Relaxed structures from a DFT study of interstitial H near the interface of amorphous HfO2 on amorphous In3GaZn2O8

They can include metastable forms and reference structures, such as a clean host or a free molecule. Learned potentials proposed many of the starting structures, and made any amorphous part.

A periodic cell (Ga20HHf80In60O320Zn40, charge -1), relaxed in HSE06:
521
Lattice="11 11 0 -11 11 0 0 0 26.6804" pbc="T T T"
O 4.332 5.793 0.324
In 1.714 9.26 0.268
O 4.344 16.732 0.313
In 1.737 20.159 0.267
O -5.93 11.015 0.485
O 5.05 11.03 0.536
O -7.483 8.238 0.679
O 3.468 8.291 0.717
Ga 0.838 4.023 0.755
Ga 0.808 15.075 0.76
O -0.459 5.402 0.919
O -0.571 16.32 0.862
In -1.301 1.797 0.955
In -1.361 12.804 0.963
O 0.379 7.818 1.121
Zn -5.925 12.867 1.092
Zn 5.107 12.88 1.127
O 0.472 18.647 1.067
O -3.994 5.286 1.417
Zn -4.105 7.36 1.394
Zn 6.911 7.397 1.419
O -3.976 16.308 1.432
O -3.592 9.675 1.474
O 7.445 9.678 1.469
O -2.133 18.347 1.542
O -2.155 7.346 1.561
O 0.63 2.462 1.799
In -1.39 9.386 1.789
In -9.061 11.852 1.798
In -1.373 20.401 1.801
O 0.688 21.144 1.798
In -6.092 9.494 1.916
O 0.706 10.225 1.921
In 1.918 11.95 1.942
O 0.598 13.583 1.918
O 1.93 5.023 1.972
In 4.859 9.52 1.958
O 1.924 16.063 1.979
In 3.663 6.51 2.112
In 3.673 17.513 2.084
In -2.128 5.294 2.319
Ga 0.733 6.448 2.344
In -2.103 16.266 2.346
Zn -3.784 11.397 2.354
Zn 7.255 11.4 2.354
O -7.456 13.13 2.407
O 3.58 13.155 2.445
Zn -5.075 15.118 2.427
O -1.767 11.392 2.487
O 9.262 11.429 2.487
O -4.556 13.271 2.51
O 6.491 13.288 2.523
Zn 5.947 15.118 2.491
Ga 0.768 17.474 2.464
O 5.377 7.626 2.747
O -1.772 3.291 2.813
O -5.604 7.604 2.752
O -7.84 10.35 2.801
O -1.834 14.199 2.787
O 3.12 10.407 2.933
O 2.103 7.35 3.235
Zn 3.01 3.776 3.293
Zn 3.016 14.816 3.279
O 2.162 18.386 3.275
O 4.605 5.028 3.44
O 4.598 16.036 3.45
O -0.489 5.961 3.64
O -5.24 10.688 3.577
O 5.777 10.707 3.557
In 1.529 9.242 3.69
O -0.503 16.944 3.654
Zn -6.835 11.798 3.793
O -0.769 9.084 3.887
Zn 4.216 11.837 3.86
O -0.845 20.062 3.855
In 1.613 20.252 3.856
Zn -3.245 13.447 3.979
Zn 7.854 13.438 3.969
In -0.012 14.372 4.014
In -0.066 3.75 4.141
O -3.112 5.675 4.245
O -3.103 16.633 4.245
O 0.634 12.3 4.329
H -9.906 10.842 4.398
In -1.071 11.115 4.532
In 10.044 11.135 4.514
O 0.275 1.801 4.622
In -5.237 6.579 4.669
In 5.743 6.582 4.663
In -1.794 7.393 4.689
In -1.803 18.398 4.672
O 1.894 4.132 4.788
O 1.841 14.997 4.767
O -3.752 8.105 4.942
O 7.224 8.083 4.903
O 8.061 11.658 4.938
O -3.005 11.682 4.953
In 6.651 9.948 5.331
In -4.406 9.947 5.364
O -7.615 12.306 5.435
O 3.451 12.336 5.505
O 3.83 6.953 5.684
O 1.822 9.294 5.739
O -3.948 14.107 5.686
O 7.129 14.096 5.674
O -1.208 14.688 5.661
O -1.204 4.071 5.801
O 3.914 17.827 5.799
Ga -2.96 4.727 5.926
Ga -2.921 15.665 5.86
O 1.859 19.837 5.945
In 2.607 16.223 6.248
In 2.609 5.338 6.283
O 4.732 9.74 6.314
In 1.507 12.127 6.263
In -9.556 12.313 6.256
O -4.714 5.468 6.353
O -6.303 9.709 6.369
O -4.705 16.515 6.359
Ga 3.347 8.511 6.524
O -0.372 11.015 6.541
O -1.104 7.893 6.568
O 10.7 10.994 6.596
O -1.166 18.932 6.561
Ga -7.561 8.349 6.702
Ga -6.816 11.432 6.85
Ga 4.244 11.426 6.91
In 7.658 12.421 6.929
Zn -5.509 14.618 6.891
Zn 5.506 14.557 6.857
Zn 0.304 9.161 6.99
In -3.411 12.446 6.957
Zn 0.303 20.134 7.009
O -3.596 10.393 7.235
O 7.448 10.365 7.212
O -5.491 12.581 7.372
O 5.587 12.556 7.381
O 3.826 4.291 7.533
O 1.021 5.571 7.546
O 3.813 15.162 7.499
O -2.217 16.304 7.467
O 1.019 16.495 7.505
O -2.381 5.373 7.652
In -0.455 14.966 7.682
In -0.45 4.058 7.766
O 2.719 11.289 7.904
O -8.323 11.367 7.866
O 0.822 13.243 7.93
Ga -1.907 18.049 7.939
O 0.829 2.346 7.985
Ga -1.889 7.109 7.995
O -1.916 2.306 8.082
O -1.954 13.305 8.088
Zn -4.479 5.962 8.189
Zn -4.654 17.065 8.178
O 2.816 8.137 8.254
O -7.939 8.072 8.537
In -0.717 11.577 8.581
In 10.321 11.553 8.591
O -3.496 7.636 8.769
O 7.5 7.569 8.755
O 6.328 14.97 8.813
O -4.673 15.085 8.823
O 0.458 9.764 8.877
O 0.545 20.715 8.928
Zn 1.469 6.768 9.032
Zn 1.37 17.63 9.044
In -4.003 9.709 9.126
In 7.045 9.699 9.103
O -0.614 7.041 9.33
O -0.651 18.003 9.281
Zn -5.617 12.349 9.394
Zn 5.438 12.32 9.401
Zn 2.104 12.943 9.378
Zn -8.907 13.051 9.412
In 2.62 9.805 9.533
In -8.355 9.956 9.472
In 4.33 15.401 9.535
In 4.308 4.498 9.574
O -6.071 10.43 9.609
O 4.995 10.392 9.577
O 9.081 10.018 9.737
O -3.752 12.239 9.741
O 7.302 12.169 9.736
In -2.974 3.315 9.753
O -0.979 4.243 9.842
O -5.653 6.32 9.764
O -1.983 10.057 9.766
In -2.99 14.365 9.769
O -0.975 15.232 9.802
O 5.266 6.432 9.851
O 3.981 13.409 9.902
O -7.025 13.496 9.913
O 2.699 16.606 10.212
O 2.661 5.682 10.284
Ga -0.519 8.818 10.286
Ga -0.472 19.76 10.29
O -0.563 1.205 10.53
O -0.592 12.214 10.53
In -7.233 7.344 10.601
O 1.311 8.053 10.737
O 2.285 11.448 10.749
Ga -1.238 5.922 10.809
O -8.687 11.523 10.761
Ga -1.207 16.903 10.8
O 1.242 18.811 10.766
In -4.036 7.058 11.026
In 7.013 7.076 10.993
O -4.466 9.063 11.141
O 1.634 3.008 11.216
O -3.021 5.271 11.175
In 3.782 7.2 11.164
O 6.651 9.097 11.16
O 1.642 13.974 11.181
O -3 16.277 11.177
O -1.887 7.675 11.348
In 8.552 11.55 11.264
In -2.49 11.604 11.269
O -1.839 18.663 11.353
O -7.533 9.123 11.534
Ga 5.161 10.142 11.536
In -0.401 3.035 11.616
O 3.569 9.164 11.555
Ga -5.924 10.131 11.583
In -0.389 14.039 11.615
O -2.499 2.689 11.768
O -2.497 13.717 11.782
Zn -10.234 11.381 11.874
Zn 0.733 11.38 11.855
In 3.547 12.914 11.939
In -7.438 12.956 11.954
O 4.035 4.088 12.142
In 2.022 4.816 12.137
O -0.23 9.687 12.105
O 4.026 15.041 12.12
In 2.046 15.811 12.084
O -0.14 20.667 12.081
O -0.146 5.257 12.188
O -5.606 11.891 12.242
O 5.423 11.885 12.236
O -0.126 16.219 12.171
O -5.748 6.788 12.463
O 5.413 6.765 12.559
In 1.296 8.333 12.81
In 1.373 19.284 12.786
Zn -2.97 4.207 12.897
Zn -2.911 15.245 12.932
O -2.991 10.679 13.013
O 8.101 10.693 13.048
In -1.916 8.797 13.106
In -1.837 19.792 13.114
O -0.183 1.52 13.165
O 2.592 6.616 13.187
O -0.196 12.501 13.171
Ga 4.951 16.136 13.224
Ga 4.995 5.111 13.286
O 2.264 17.448 13.444
O -8.399 12.02 13.572
O 2.609 11.987 13.567
O -5.845 9.858 13.651
O 5.213 9.857 13.681
O -4.582 15.115 13.803
O 6.371 15.139 13.774
O -0.334 7.508 13.881
Zn -5.213 8.026 13.927
O 1.231 14.885 13.943
O -0.301 18.533 13.915
O 1.207 3.944 13.963
Zn 5.889 8.056 14.001
O -3.339 7.709 14.053
O 7.742 7.754 14.112
Hf -4.657 11.409 14.209
Hf 6.363 11.417 14.214
Zn 3.383 10.361 14.339
O -1.823 4.596 14.415
Hf -0.053 5.591 14.384
Zn -7.651 10.382 14.356
O -1.727 15.632 14.413
Hf 0.093 16.624 14.384
Hf 1.179 2.044 14.7
O -8.756 8.769 14.682
O 2.229 8.772 14.666
Zn -1.209 11.73 14.733
Zn 9.78 11.735 14.701
Hf 1.192 13.024 14.686
O 4.331 5.314 15.018
O 4.327 16.317 14.986
O -5.774 12.942 15.091
O 5.211 12.932 15.083
Hf 3.134 7.001 15.355
O 0.485 10.931 15.397
O -10.512 10.967 15.394
O -2.935 11.444 15.387
O 8.071 11.457 15.398
Hf 3.107 17.965 15.382
Zn -2.751 6.719 15.547
Zn -2.653 17.732 15.567
O -0.57 2.45 15.668
O -6.121 7.971 15.662
O 4.888 7.991 15.68
O -0.552 13.423 15.691
Hf 5.807 14.91 15.743
O 1.471 5.929 15.818
Hf -5.146 14.909 15.775
O 1.532 16.824 15.954
O -5.165 10.759 16.16
O 5.861 10.778 16.189
O -8.534 13.41 16.227
O 2.467 13.378 16.233
O -1.017 5.961 16.253
O 3.121 10.726 16.294
O -7.896 10.752 16.302
O -0.943 16.977 16.262
Hf -1.764 3.874 16.438
O -4.05 5.444 16.385
O -3.482 13.822 16.374
O 7.473 13.814 16.375
Hf -1.708 14.896 16.414
O -4.017 16.467 16.372
Hf -9.632 9.746 16.67
Hf 1.376 9.739 16.683
Hf -6.65 12.235 16.84
Hf 4.339 12.228 16.842
O -3.362 7.944 17.048
O 7.646 7.948 17.067
Hf -5.197 8.932 17.179
Hf 5.815 8.944 17.206
O 2.487 7.832 17.269
Hf -3.203 11.935 17.316
Hf 7.777 11.933 17.319
O -6.31 14.396 17.334
O 4.672 14.406 17.331
O 2.486 18.846 17.298
O -0.204 8.297 17.382
O -0.202 19.312 17.391
O 0.134 4.129 17.594
Hf 0.637 6.424 17.643
O 0.125 15.104 17.621
O -1.525 10.693 17.665
O 9.466 10.702 17.667
Hf 0.644 17.439 17.696
Hf 2.011 3.329 17.914
Hf 2.004 14.327 17.908
O -1.759 2.096 18.239
O -2.373 4.664 18.221
O -2.357 15.664 18.203
Hf -3.926 6.029 18.346
Hf -1.964 8.818 18.334
O -5.047 12.278 18.311
O 5.937 12.282 18.322
O -1.766 13.071 18.276
Hf -3.9 17.032 18.341
Hf -1.961 19.826 18.345
O -5.695 7.39 18.415
O 5.316 7.403 18.434
O -6.503 9.893 18.517
O 4.499 9.902 18.533
O -3.78 10.03 18.502
O 7.22 10.039 18.527
O -9.711 10.684 18.468
O 1.29 10.679 18.481
O 2.182 5.197 18.703
O -7.633 12.906 18.672
O 3.362 12.907 18.679
O 2.184 16.171 18.749
O 0.895 2.143 19.115
O 0.899 13.137 19.133
Hf -0.512 0.576 19.222
Hf -0.517 11.57 19.238
O -5.016 15.823 19.31
O 5.977 15.822 19.338
Hf -0.948 3.689 19.43
Hf -7.391 8.147 19.37
Hf 3.628 8.158 19.398
Hf -5.747 14.008 19.442
Hf 5.238 14.007 19.438
Hf -0.958 14.677 19.44
O -0.313 5.893 19.502
O -2.656 7.198 19.488
O -0.316 16.874 19.523
O -2.638 18.2 19.499
O 1.489 18.713 19.745
O 1.514 7.736 19.753
O -0.983 9.495 19.993
Hf -5.101 10.691 20.018
Hf 5.895 10.708 20.037
O -0.98 20.508 19.997
Hf -8.492 11.678 20.074
Hf 2.495 11.692 20.088
O 6.823 13.443 20.504
O -4.169 13.463 20.515
Hf 1.534 5.794 20.631
O -1.163 1.949 20.695
O -2.277 4.506 20.733
O 3.631 6.566 20.653
O -8.279 9.71 20.72
O 2.72 9.729 20.747
O -6.474 12.039 20.708
O 4.512 12.042 20.725
O -1.169 12.946 20.717
O -2.3 15.513 20.717
Hf 1.53 16.778 20.654
O 3.624 17.583 20.663
O -5.917 9.029 20.893
O 5.07 9.04 20.913
O 0.498 4.002 21.015
O -10.349 11.194 20.988
O 0.638 11.194 21.007
O 0.474 14.998 21.049
Hf -1.696 6.352 21.133
O -6.694 14.699 21.143
O 4.298 14.69 21.144
Hf -1.694 17.343 21.145
Hf 0.71 9.085 21.189
Hf 0.711 20.082 21.186
O -3.671 10.639 21.369
O 7.318 10.636 21.393
O -8.686 12.932 21.695
O 2.301 12.931 21.723
O 0.113 6.988 21.874
O 0.112 17.981 21.891
Hf -3.505 14.502 22.006
Hf 7.489 14.484 21.992
Hf 0.332 2.149 22.061
O -2.957 7.615 22.088
Hf 0.317 13.154 22.089
O -2.946 18.608 22.105
Hf 4.394 5.5 22.229
Hf 4.403 16.492 22.218
O -4.581 5.203 22.384
O -4.59 16.218 22.391
O 2.261 5.641 22.529
O 2.27 16.632 22.54
Hf -7.082 9.124 22.579
Hf 3.904 9.156 22.603
Hf -6.836 13.152 22.639
Hf -2.786 9.527 22.657
Hf 8.222 9.524 22.668
Hf 4.158 13.155 22.652
O 1.966 8.573 22.824
O -0.77 9.397 22.792
O 1.977 19.557 22.805
O -0.761 20.405 22.785
O -2.133 5.377 23.068
O -6.791 11.027 23.089
O 4.211 11.052 23.129
O -2.144 16.343 23.069
O -2.096 2.617 23.265
O -6.176 7.356 23.254
O 4.792 7.386 23.27
O -4.8 13.365 23.254
O 6.201 13.351 23.25
O -2.095 13.616 23.279
O 4.045 4.054 23.63
O 4.05 15.052 23.628
O 0.613 0.684 23.689
O 0.601 11.676 23.727
O 0.433 3.257 23.79
Hf -3.726 6.586 23.793
Hf 1.358 6.873 23.816
O 0.431 14.249 23.825
Hf -3.728 17.585 23.802
Hf 1.355 17.869 23.824
O -2.369 10.913 24.236
O 8.638 10.906 24.242
O -3.709 8.648 24.258
O 7.298 8.643 24.268
Hf -1.278 4.216 24.536
O -7.776 12.822 24.535
O 3.219 12.847 24.574
Hf -1.28 15.215 24.565
Hf -0.484 10.243 24.686
Hf -3.45 12.699 24.663
Hf 7.555 12.698 24.668
Hf -0.458 21.248 24.681
O -7.207 9.181 24.811
O -0.059 5.918 24.893
O 3.757 9.225 24.853
O -4.846 11.191 24.907
O 6.156 11.193 24.946
O -0.059 16.905 24.895
O -5.22 5.799 24.998
O 5.757 5.818 25.005
O 2.819 6.324 25.035
O 2.822 17.3 25.036
Hf 1.177 1.918 25.226
O 0.593 8.504 25.243
Hf -6.861 11.104 25.226
O 0.611 19.501 25.221
Hf 4.148 11.139 25.276
Hf 1.168 12.893 25.269
O -2.975 3.523 25.447
O -2.57 6.26 25.476
O -2.97 14.504 25.478
O -2.578 17.221 25.467
Hf 3.86 4.355 25.598
Hf -6.492 7.371 25.572
Hf 4.495 7.414 25.596
Hf 3.835 15.307 25.596
O -0.141 0.599 26.142
Hf -3.704 9.904 26.072
Hf 7.33 9.902 26.081
O -0.416 3.15 26.177
O 2.166 3.53 26.238
O -1.704 9.15 26.218
O -0.132 11.537 26.205
O -0.412 14.074 26.197
O -1.674 20.146 26.208
Zn -4.27 4.648 26.302
Hf -0.963 7.112 26.341
O 2.142 14.516 26.289
Zn -4.228 15.698 26.304
O -8.608 11.241 26.427
O -5.735 14.21 26.423
O 5.261 14.154 26.383
Hf -0.967 18.092 26.369
O -4.941 8.297 26.55
O 2.392 11.307 26.515
O 6.054 8.319 26.558
O -3.031 11.956 26.611
O 7.991 11.972 26.612
